Relaxed structures: I4/mcm TiSb2(110) on Fm-3m Al(111)

1 cell of TiSb2(110) on 4 of Al(111), with [1-11] along [10-1]; the film is strained by +3.2% and −2.8% in the plane and +0.3% along its normal. The learned potential PET-MAD placed the film on the substrate, for up to three pairs of terminations. DFT then relaxed up to 6 Å on each side of the interface, with the rest of the substrate held and the rest of the film rigid, and the same atoms of each slab alone.

The strained slab of I4/mcm TiSb2(110) alone (12 Sb and 6 Ti atoms), relaxed in r2SCAN+rVV10:
18
Lattice="5.6254 0 0 -2.8127 4.8717 0 0 0 25.92" pbc="T T F"
Sb 0.09 3.312 6.48
Ti 4.307 0.876 7.645
Ti 2.9 3.313 7.586
Sb 1.495 0.876 7.685
Sb -1.193 2.614 9.913
Sb 1.368 4.011 9.914
Sb 1.492 0.88 11.407
Ti 4.305 0.878 12.254
Ti 2.902 3.314 12.264
Sb 0.089 3.313 13.182
Sb 0.199 0.15 14.626
Sb 2.784 1.607 14.627
Sb 0.086 3.316 16.133
Ti 4.312 0.874 16.98
Ti 2.897 3.305 16.963
Sb 1.503 0.864 18.024
Sb -1.26 2.564 19.343
Sb 1.416 4.054 19.337

The interface (24 Al, 12 Sb and 6 Ti atoms), relaxed in r2SCAN+rVV10:
42
Lattice="5.6254 0 0 -2.8127 4.8717 0 0 0 40.32" pbc="T T F"
Al 1.405 0.803 6.745
Al 4.217 0.803 6.745
Al -0.002 3.239 6.745
Al 2.811 3.239 6.745
Al 0.002 1.62 9.063
Al 2.814 1.62 9.063
Al -1.405 4.056 9.063
Al 1.408 4.056 9.063
Al 0 0 11.36
Al 2.813 0 11.36
Al -1.406 2.436 11.36
Al 1.406 2.436 11.36
Al 1.406 0.812 13.656
Al 4.219 0.812 13.656
Al 0 3.248 13.656
Al 2.813 3.248 13.656
Al -0.015 1.624 15.995
Al 2.799 1.633 15.972
Al -1.427 4.075 15.98
Al 1.382 4.067 15.954
Al 1.383 2.496 18.297
Al 4.203 2.455 18.311
Al 0.008 4.862 18.276
Al 2.769 4.865 18.346
Sb 1.34 0.827 20.847
Sb 3.952 2.227 21.011
Sb 1.31 4.011 22.26
Ti -1.535 3.981 23.239
Ti -0.119 1.542 23.273
Sb 2.694 1.538 24.101
Sb 0.016 3.254 25.603
Sb 2.565 4.695 25.606
Sb 2.699 1.538 27.039
Ti -0.113 1.534 27.954
Ti -1.516 3.971 27.964
Sb 1.299 3.967 28.884
Sb 1.436 0.812 30.292
Sb 3.969 2.264 30.295
Sb 1.302 3.968 32.208
Ti -0.105 1.531 32.574
Ti -1.51 3.968 32.571
Sb 2.712 1.525 33.643

The strained slab of I4/mcm TiSb2(110) alone (12 Sb and 6 Ti atoms), relaxed in r2SCAN+rVV10:
18
Lattice="5.6254 0 0 -2.8127 4.8717 0 0 0 25.92" pbc="T T F"
Sb 1.349 0.735 6.56
Sb 4.022 2.343 6.559
Sb 1.285 3.96 7.965
Ti -0.13 1.535 8.961
Ti -1.529 3.974 8.982
Sb 2.681 1.545 9.761
Sb 0.002 3.249 11.31
Sb 2.555 4.705 11.31
Sb 2.684 1.543 12.734
Ti -0.128 1.539 13.649
Ti -1.531 3.976 13.659
Sb 1.284 3.972 14.579
Sb 1.421 0.817 15.987
Sb 3.954 2.269 15.99
Sb 1.287 3.973 17.902
Ti -0.12 1.536 18.268
Ti -1.526 3.972 18.266
Sb 2.697 1.529 19.338
